Relaxed point defects in MgCdGe2P4 (I-4)

Each is one defect in a periodic cell, named by the atoms that it adds and removes. Nearby atoms may have rearranged, and its site needn't be the most stable one. Unless it was free, the lattice is the bulk crystal's, which may come from another functional.

Cr in place of one Ge atom (Cd6CrGe11Mg6P24, charge +1, atomic moments summing to 1.5 μB), relaxed in HSE06:
48
Lattice="2.8798 -8.6394 -5.3624 2.8798 8.6394 -5.3624 8.6394 -2.8798 5.3624" pbc="T T T"
Cd 5.725 -2.899 -8.052
Cd 5.738 2.878 -8.016
P 4.292 -4.512 -6.692
P 7.229 -1.287 -6.734
P 4.287 1.243 -6.649
Mg 8.649 -2.921 -5.446
Ge 5.757 -0.073 -5.399
Ge 11.499 0.006 -5.351
Ge 5.721 -5.757 -5.338
Mg 2.903 2.885 -5.287
Mg 8.612 2.862 -5.279
P 7.03 -4.307 -4.071
P 10.252 -1.503 -4.075
P 4.475 -7.212 -4.025
P 12.774 -4.294 -4.04
P 4.514 -1.501 -4.04
P 6.925 1.368 -3.986
P 4.613 4.325 -3.993
Ge 5.755 -8.616 -2.685
Cd 8.619 -5.769 -2.676
Ge 5.786 -2.913 -2.681
Ge 11.506 -2.889 -2.666
Cd 2.886 -0.039 -2.715
Cd 8.712 -0.027 -2.665
Cr 5.757 2.836 -2.705
P 4.296 1.707 -1.373
P 7.202 4.029 -1.409
P 10.086 -9.88 -1.295
P 7.156 -7.368 -1.291
P 4.346 -4.144 -1.306
P 10.085 -4.145 -1.312
P 1.43 -1.613 -1.317
P 7.194 -1.633 -1.332
P 10.121 1.624 -1.301
Mg 5.761 0.02 -0.076
Mg 11.516 -11.514 0.002
Mg 11.498 -5.779 0.002
Ge 2.903 -2.851 -0.021
Ge 8.637 -2.888 0.014
Ge 8.651 2.873 0.016
P 9.879 -7.186 1.339
P 7.375 -4.336 1.348
P 4.142 -1.378 1.304
P 9.883 -1.418 1.339
P 7.369 1.42 1.303
Ge 8.648 -5.755 2.694
Cd 5.758 -2.818 2.664
Ge 8.616 -0.006 2.685

Cr in place of one Ge atom (Cd6CrGe11Mg6P24, atomic moments summing to 2 μB), relaxed in HSE06:
48
Lattice="2.8798 -8.6394 -5.3624 2.8798 8.6394 -5.3624 8.6394 -2.8798 5.3624" pbc="T T T"
Cd 5.751 -2.909 -8.053
Cd 5.743 2.886 -8.011
P 4.294 -4.51 -6.679
P 7.237 -1.288 -6.719
P 4.296 1.237 -6.659
Mg 8.651 -2.93 -5.417
Ge 5.777 -0.047 -5.391
Ge 11.506 0 -5.359
Ge 5.734 -5.767 -5.341
Mg 2.911 2.889 -5.316
Mg 8.607 2.869 -5.317
P 7.013 -4.304 -4.052
P 4.513 -1.479 -4.05
P 10.254 -1.49 -4.065
P 4.479 -7.216 -4.018
P 12.781 -4.304 -4.038
P 6.969 1.404 -4.03
P 4.582 4.32 -4.027
Ge 5.766 -8.632 -2.687
Cd 8.63 -5.763 -2.686
Ge 5.773 -2.888 -2.683
Ge 11.518 -2.885 -2.677
Cd 2.909 0.009 -2.7
Cd 8.673 -0.004 -2.688
Cr 5.759 2.849 -2.707
P 7.193 4.058 -1.37
P 10.09 -9.891 -1.31
P 7.172 -7.372 -1.305
P 4.344 -4.125 -1.311
P 10.09 -4.135 -1.319
P 1.434 -1.6 -1.338
P 7.192 -1.621 -1.326
P 10.118 1.622 -1.309
P 4.322 1.685 -1.335
Mg 5.764 0.034 -0.052
Mg 11.506 -5.765 0.001
Ge 8.635 -2.88 0.004
Ge 2.887 -2.847 -0.018
Mg 0.001 0.002 0
Ge 8.653 2.876 0.007
P 9.885 -7.184 1.328
P 7.374 -4.335 1.331
P 4.149 -1.387 1.3
P 9.89 -1.414 1.325
P 7.384 1.421 1.315
Ge 8.643 -5.751 2.683
Cd 5.74 -2.857 2.678
Ge 8.629 -0.004 2.681

Cr in place of one Ge atom (Cd6CrGe11Mg6P24, charge -1, atomic moments summing to 2.6 μB), relaxed in HSE06:
48
Lattice="2.8798 -8.6394 -5.3624 2.8798 8.6394 -5.3624 8.6394 -2.8798 5.3624" pbc="T T T"
Mg 5.759 0.007 -10.709
Cd 5.826 -2.934 -8.068
Cd 5.733 2.891 -7.971
P 4.313 -4.504 -6.692
P 7.255 -1.293 -6.69
P 4.299 1.219 -6.636
Ge 5.717 -5.824 -5.362
Mg 8.697 -2.94 -5.416
Ge 5.796 -0.049 -5.36
Ge 11.514 0.008 -5.355
Mg 8.57 2.85 -5.29
Mg 2.931 2.902 -5.317
P 7.007 -4.327 -4.089
P 4.503 -1.503 -4.066
P 4.598 4.293 -4.052
P 4.456 -7.213 -3.979
P 12.819 -4.311 -3.997
P 10.263 -1.471 -4.043
P 6.921 1.435 -4.011
Ge 5.766 -8.635 -2.673
Cd 8.633 -5.768 -2.709
Ge 5.766 -2.911 -2.705
Ge 11.536 -2.882 -2.677
Cd 2.832 -0.07 -2.72
Cd 8.626 0.024 -2.715
Ge 11.5 2.87 -2.673
Cr 5.733 2.871 -2.576
P 4.196 1.574 -1.383
P 7.305 4.167 -1.39
P 10.133 -9.847 -1.305
P 7.175 -7.362 -1.299
P 4.345 -4.115 -1.296
P 10.09 -4.134 -1.332
P 1.394 -1.628 -1.322
P 7.179 -1.634 -1.346
P 10.101 1.608 -1.306
Mg 5.738 0.051 -0.09
Mg 11.506 -5.778 -0.021
Ge 8.626 -2.881 -0.014
Ge 2.875 -2.846 0.007
Ge 8.676 2.934 -0.011
P 9.892 -7.18 1.338
P 7.373 -4.338 1.32
P 4.158 -1.37 1.302
P 9.886 -1.414 1.301
P 7.392 1.44 1.27
Cd 5.804 -2.794 2.679
Ge 8.645 0.029 2.653

Cr in place of one Ge atom (Cd6CrGe11Mg6P24, charge -2, atomic moments summing to 3.2 μB), loosely relaxed in HSE06:
48
Lattice="2.8798 -8.6394 -5.3624 2.8798 8.6394 -5.3624 8.6394 -2.8798 5.3624" pbc="T T T"
Mg 5.754 -0.008 -10.691
Cd 5.866 -3.019 -8.111
Ge 8.646 -0.034 -8.039
Cd 5.717 2.901 -7.949
P 4.328 -4.522 -6.661
P 7.259 -1.358 -6.722
P 4.301 1.2 -6.637
Ge 5.833 -0.082 -5.411
Mg 8.587 2.847 -5.373
Mg 2.911 2.927 -5.389
Ge 5.726 -5.853 -5.312
Mg 8.699 -2.916 -5.338
P 6.955 1.426 -4.155
P 4.597 4.275 -4.17
P 6.99 -4.316 -4.055
P 4.506 -1.467 -4.069
P 12.836 -4.335 -3.959
P 10.274 -1.436 -4.001
P 4.436 -7.225 -3.94
Cd 8.643 -5.764 -2.715
Ge 5.758 -2.879 -2.702
Ge 11.544 -2.885 -2.679
Cd 2.9 0.036 -2.697
Cd 8.584 0.082 -2.747
Cr 5.743 2.835 -2.659
Ge 11.486 2.898 -2.689
Cd 8.623 5.75 -2.627
P 1.396 -1.564 -1.385
P 10.123 -9.884 -1.31
P 7.2 -7.392 -1.326
P 4.334 -4.078 -1.309
P 10.088 -4.124 -1.326
P 7.181 -1.603 -1.344
P 10.066 1.649 -1.326
P 7.226 4.166 -1.265
P 4.256 1.574 -1.244
Ge 8.649 -8.642 0.008
Mg 11.521 -5.765 -0.016
Ge 8.624 -2.858 -0.01
Ge 2.827 -2.819 -0.037
Mg 5.73 0.022 -0.005
Ge 8.656 2.96 0.018
P 9.892 -7.166 1.335
P 7.352 -4.329 1.291
P 4.147 -1.428 1.32
P 9.899 -1.389 1.289
P 7.413 1.429 1.302
Ge 8.655 0.017 2.682

Cr in place of one Ge atom (Cd6CrGe11Mg6P24, charge -3, atomic moments summing to 3.6 μB), relaxed in HSE06:
48
Lattice="2.8798 -8.6394 -5.3624 2.8798 8.6394 -5.3624 8.6394 -2.8798 5.3624" pbc="T T T"
Mg 5.751 -0.007 -10.695
Cd 5.862 -3.012 -8.107
Ge 8.646 -0.045 -8.034
Cd 5.706 2.902 -7.926
P 4.305 -4.509 -6.657
P 7.282 -1.386 -6.715
P 4.31 1.185 -6.613
Mg 8.716 -2.968 -5.355
Ge 5.88 -0.085 -5.391
Mg 8.577 2.842 -5.369
Mg 2.915 2.934 -5.402
Ge 5.655 5.824 -5.385
Ge 5.693 -5.86 -5.317
P 4.54 4.291 -4.173
P 6.964 -4.316 -4.055
P 4.511 -1.457 -4.059
P 7.023 1.39 -4.136
P 10.289 -1.461 -4.014
P 4.418 -7.233 -3.919
P 12.848 -4.33 -3.95
Cd 8.608 0.038 -2.756
Cd 8.641 -5.763 -2.739
Ge 5.745 -2.881 -2.687
Ge 11.559 -2.887 -2.677
Cd 2.936 0.089 -2.683
Cr 5.765 2.835 -2.699
Cd 8.586 5.728 -2.611
P 1.398 -1.532 -1.416
P 10.116 -9.888 -1.32
P 7.206 -7.39 -1.332
P 4.314 -4.069 -1.288
P 10.078 -4.117 -1.332
P 7.171 -1.597 -1.332
P 10.076 1.633 -1.346
P 7.231 4.104 -1.263
P 4.272 1.645 -1.24
Ge 8.651 -8.644 0.005
Mg 11.516 -5.746 -0.008
Ge 8.616 -2.853 -0.004
Mg 5.712 0.064 -0.022
Ge 8.69 2.961 0.008
P 9.894 -7.164 1.335
P 7.345 -4.328 1.291
P 4.142 -1.425 1.307
P 9.9 -1.379 1.284
P 7.426 1.434 1.293
Ge 8.606 -5.734 2.672
Ge 8.649 0.021 2.679

Cr in place of one Ge atom (Cd6CrGe11Mg6P24, charge +2), relaxed in HSE06:
48
Lattice="2.8798 -8.6394 -5.3624 2.8798 8.6394 -5.3624 8.6394 -2.8798 5.3624" pbc="T T T"
Cd 5.708 -2.86 -8.039
Cd 5.749 2.885 -8.039
P 4.299 -4.498 -6.711
P 7.236 -1.262 -6.73
P 4.291 1.253 -6.678
Mg 8.649 -2.939 -5.479
Ge 5.718 -0.079 -5.412
Ge 11.489 0.017 -5.353
Ge 5.72 -5.708 -5.341
Mg 2.914 2.857 -5.273
Mg 8.584 2.876 -5.23
P 4.499 -7.203 -4.06
P 7.049 -4.304 -4.069
P 12.763 -4.279 -4.071
P 10.249 -1.516 -4.104
P 4.522 -1.504 -4.024
P 6.834 1.384 -3.896
P 4.665 4.296 -3.93
Ge 5.763 -8.587 -2.683
Ge 5.795 -2.919 -2.673
Ge 11.496 -2.887 -2.677
Cd 8.723 -0.052 -2.666
Cd 2.891 -0.045 -2.716
Cr 5.769 2.864 -2.715
Cd 8.611 -5.771 -2.649
P 4.368 1.781 -1.453
P 7.207 3.961 -1.502
P 10.081 -9.861 -1.294
P 7.131 -7.345 -1.26
P 4.353 -4.161 -1.305
P 10.09 -4.145 -1.315
P 1.433 -1.622 -1.294
P 7.198 -1.634 -1.332
P 10.128 1.609 -1.307
Mg 5.776 0.032 -0.098
Mg 11.515 -11.495 -0.015
Mg 11.493 -5.768 0.005
Ge 8.643 -2.891 0.011
Ge 2.945 -2.825 -0.025
Ge 8.672 2.832 0.028
P 9.884 -7.188 1.333
P 4.151 -1.355 1.311
P 7.352 1.423 1.311
P 7.385 -4.336 1.356
P 9.884 -1.426 1.353
Cd 5.787 -2.789 2.634
Ge 8.661 -5.759 2.692
Ge 8.61 -0.002 2.679

Cr in place of one Ge atom (Cd6CrGe11Mg6P24, charge -4), relaxed in HSE06:
48
Lattice="2.8798 -8.6394 -5.3624 2.8798 8.6394 -5.3624 8.6394 -2.8798 5.3624" pbc="T T T"
Mg 5.725 0.014 -10.645
Cd 5.903 -3.013 -8.164
Cd 5.72 2.916 -7.886
P 7.277 -1.323 -6.751
P 4.332 -4.496 -6.672
P 4.287 1.199 -6.595
Mg 8.687 -2.953 -5.457
Ge 5.734 -5.851 -5.343
Ge 5.887 -0.032 -5.315
Ge 11.503 0.025 -5.34
Mg 2.952 2.943 -5.322
Mg 8.494 2.874 -5.284
Ge 5.638 5.82 -5.309
P 6.991 -4.305 -4.08
P 4.487 -1.492 -4.047
P 10.236 -1.465 -4.047
P 6.854 1.586 -3.95
P 4.682 4.134 -4.015
P 4.441 -7.195 -3.928
P 12.808 -4.334 -3.948
Cd 8.581 0.106 -2.807
Ge 5.791 -8.66 -2.69
Cd 8.605 -5.756 -2.686
Ge 5.742 -2.896 -2.689
Ge 11.529 -2.864 -2.672
Cd 2.883 0.007 -2.699
Ge 11.461 2.924 -2.652
Cd 8.624 5.794 -2.636
Cr 5.737 2.868 -2.548
P 7.21 -1.595 -1.38
P 1.331 -1.514 -1.362
P 4.289 1.638 -1.395
P 7.216 4.094 -1.409
P 10.116 -9.861 -1.27
P 7.142 -7.349 -1.269
P 10.073 -4.119 -1.31
P 4.319 -4.044 -1.25
P 10.073 1.621 -1.286
Mg 5.761 0.075 -0.113
Mg 11.51 -5.776 0.003
Ge 8.605 -2.848 -0.004
Ge 8.637 2.953 0.016
P 7.336 -4.323 1.306
P 4.202 -1.351 1.278
P 9.877 -1.373 1.299
P 7.382 1.431 1.326
P 9.871 -7.158 1.372
Ge 8.635 0.029 2.697
